Relaxed structures: Au2Al with Cu on 2 of 16 Au sites and In on 2 of 8 Al sites

The cell and atoms relaxed within their starting symmetry. The learned potential PET-MAD chose the sites of any additives.

The crystal (Al6Au14Cu2In2), relaxed in r2SCAN:
{"group": "P-1", "cell": {"a": 6.636, "b": 7.613, "c": 9.384, "alpha": 81.58, "beta": 69.36, "gamma": 64.5}, "sites": [["Al", "2i", 0.1681, 0.1531, 0.7688], ["Al", "2i", 0.3276, 0.8817, 0.2217], ["Al", "2i", 0.4463, 0.6357, 0.728], ["Au", "2i", 0.0099, 0.8345, 0.9374], ["Au", "2i", 0.1118, 0.9185, 0.6203], ["Au", "2i", 0.1239, 0.6552, 0.397], ["Au", "2i", 0.2574, 0.4075, 0.903], ["Au", "2i", 0.393, 0.0845, 0.3883], ["Au", "2i", 0.4185, 0.35, 0.5773], ["Au", "2i", 0.4549, 0.8635, 0.9263], ["Cu", "2i", 0.3086, 0.5979, 0.0984], ["In", "2i", 0.0593, 0.3793, 0.2654]]}
